Relaxed surfaces of BaLu2O4 (Pnma)

Miller indices refer to the conventional cell with roughly a = 10.3 Å, b = 3.4 Å, c = 11.9 Å. A slab's termination, or an adsorbate's site, needn't be the most stable one. Unless it was free, the lattice is the bulk crystal's, which may come from another functional.

A (100) slab (4 Ba, 8 Lu and 16 O atoms), relaxed in r2SCAN with the first 10 atoms held:
28
Lattice="3.3785 0 0 0 11.9307 0 0 0 25.1116" pbc="T T F"
O 0.845 9.336 10.693
O 2.534 2.595 11.096
O 0.845 5.085 11.615
Lu 0.845 7.281 11.64
Lu 0.845 1.287 11.699
O 2.534 11.717 12.062
O 2.534 7.802 13.049
Ba 0.845 10.142 13.432
Ba 2.534 4.177 13.506
O 0.845 1.836 13.889
Ba 0.845 8.007 8.232
O 2.534 9.694 8.159
Ba 2.534 1.883 8.473
O 0.845 3.894 8.866
O 0.845 0.306 9.652
Lu 2.534 10.608 10.047
O 2.534 6.849 10.121
Lu 2.534 4.658 10.159
O 0.845 5.835 14.871
Lu 2.534 7.306 15.35
O 2.534 11.001 15.429
Lu 2.534 1.478 15.498
O 0.845 8.678 15.81
O 2.534 3.493 16.134
Lu 0.845 10.675 16.607
O 0.845 0.806 16.747
Lu 0.845 4.846 16.738
O 2.534 6.117 17.161

A (001) slab (4 Ba, 8 Lu and 16 O atoms), relaxed in r2SCAN:
28
Lattice="3.3785 0 0 0 10.2986 0 0 0 26.9547" pbc="T T F"
O 2.534 0.022 8.168
Ba 2.534 7.94 8.74
O 0.845 3.007 9.001
Lu 0.845 0.818 9.193
Lu 2.534 4.28 9.298
O 0.845 5.88 9.389
O 0.845 9.057 10.375
O 2.534 1.154 10.84
O 2.534 4.49 11.352
Lu 0.845 5.963 11.771
Lu 2.534 9.532 11.851
Ba 0.845 2.535 12.26
O 2.534 7.298 12.328
O 0.845 10.119 13.183
O 0.845 4.97 13.771
O 2.534 2.149 14.626
Ba 0.845 7.684 14.695
Lu 2.534 4.382 15.104
Lu 0.845 0.814 15.183
O 2.534 9.639 15.602
O 2.534 6.303 16.115
O 0.845 3.907 16.58
O 0.845 0.731 17.566
Lu 2.534 9.43 17.657
Lu 0.845 5.967 17.761
O 0.845 8.156 17.954
Ba 2.534 2.791 18.215
O 2.534 5.171 18.787

A (410) slab (20 Ba, 40 Lu and 80 O atoms), relaxed in r2SCAN:
140
Lattice="11.9307 0 0 0 16.9909 0 0 0 25.3353" pbc="T T F"
Ba 0.312 5.503 7.461
Ba 5.654 13.999 7.461
O 11.889 7.831 7.911
O 6.007 16.326 7.911
O 3.136 1.414 8.071
O 2.829 9.909 8.071
O 0.575 3.081 8.507
O 10.039 5.022 8.49
O 5.391 11.576 8.507
O 7.857 13.517 8.49
O 10.887 0.697 8.63
O 7.009 9.192 8.63
Lu 1.153 0.868 8.719
Lu 4.422 2.928 8.66
Ba 7.393 6.566 8.732
Lu 4.812 9.364 8.719
Lu 1.544 11.423 8.66
Ba 10.503 15.061 8.732
Lu 10.345 2.872 8.778
Lu 7.551 11.367 8.778
O 4.447 7.219 8.888
O 1.519 15.715 8.888
Lu 7.134 0.529 9.124
O 6.003 4.455 9.125
Lu 10.762 9.024 9.124
O 11.893 12.95 9.125
O 8.372 2.233 9.327
O 9.524 10.728 9.327
Ba 2.014 7.921 9.641
Ba 3.951 16.417 9.641
O 5.572 1.712 9.944
O 0.394 10.208 9.944
O 3.298 3.945 10.043
O 2.667 12.441 10.043
O 0.721 5.653 10.408
O 5.244 14.149 10.408
Lu 4.651 5.706 10.45
Lu 1.314 14.201 10.45
Lu 1.189 3.492 10.604
Lu 10.436 5.618 10.594
O 10.007 7.771 10.596
Lu 4.776 11.988 10.604
Lu 7.46 14.113 10.594
O 7.889 16.266 10.596
O 1.62 1.275 10.79
O 10.882 3.344 10.769
Lu 7.133 3.353 10.773
O 4.345 9.771 10.79
O 7.014 11.839 10.769
Lu 10.763 11.848 10.773
Ba 10.096 0.742 11.245
O 6.241 7.151 11.239
Ba 7.8 9.237 11.245
O 11.655 15.646 11.239
O 8.453 4.976 11.317
O 9.443 13.471 11.317
O 3.351 6.687 11.907
O 2.614 15.183 11.907
O 5.669 4.45 12.024
O 0.297 12.945 12.024
Ba 4.039 2.208 12.11
Ba 1.926 10.703 12.11
O 7.637 1.921 12.502
Lu 4.731 8.338 12.5
O 10.259 10.416 12.502
Lu 1.234 16.833 12.5
Lu 1.28 6.101 12.563
O 0.897 8.287 12.583
Lu 4.685 14.597 12.563
O 5.069 16.783 12.583
O 1.672 3.887 12.833
Lu 7.199 5.966 12.836
O 11.034 6.016 12.753
Lu 10.651 8.202 12.772
O 4.293 12.383 12.833
O 6.862 14.512 12.753
Lu 10.697 14.461 12.836
Lu 7.245 16.698 12.772
Ba 10.005 3.6 13.226
Ba 7.891 12.096 13.226
O 11.634 1.359 13.312
O 6.262 9.854 13.312
O 8.58 7.617 13.428
O 9.316 16.112 13.428
O 2.487 0.833 14.018
O 3.478 9.328 14.018
Ba 4.131 5.067 14.09
O 5.69 7.153 14.097
Ba 1.834 13.562 14.09
O 0.276 15.648 14.097
O 7.586 4.533 14.545
O 10.31 13.029 14.545
Lu 1.168 2.456 14.563
O 4.917 2.465 14.566
O 1.048 10.96 14.566
Lu 4.797 10.951 14.563
Lu 4.471 0.191 14.741
Lu 7.154 2.316 14.731
O 1.924 6.533 14.739
Lu 1.494 8.686 14.741
Lu 10.742 10.811 14.731
O 4.042 15.029 14.739
Lu 10.617 0.102 14.885
O 6.687 0.155 14.928
Lu 7.279 8.598 14.885
O 11.209 8.65 14.928
O 9.263 1.863 15.292
O 8.633 10.358 15.292
O 11.537 4.096 15.391
O 6.359 12.591 15.391
Ba 9.916 6.383 15.695
Ba 7.98 14.878 15.695
O 2.407 3.576 16.008
O 3.558 12.071 16.008
O 0.038 1.353 16.211
Lu 1.169 5.279 16.212
O 5.927 9.849 16.211
Lu 4.797 13.775 16.212
O 7.484 7.085 16.447
O 10.412 15.58 16.447
Lu 4.38 2.936 16.558
Lu 7.119 4.94 16.617
Ba 4.538 7.738 16.603
Lu 1.585 11.432 16.558
Lu 10.777 13.436 16.617
Ba 1.428 16.233 16.603
Lu 10.387 2.88 16.676
O 4.922 5.111 16.706
Lu 7.509 11.376 16.676
O 1.043 13.607 16.706
O 4.074 0.787 16.845
O 6.54 2.727 16.828
O 1.891 9.282 16.845
O 11.356 11.223 16.828
O 9.102 4.395 17.264
O 8.795 12.89 17.264
O 0.041 6.473 17.425
O 5.924 14.968 17.425
Ba 6.277 0.305 17.874
Ba 11.619 8.8 17.874
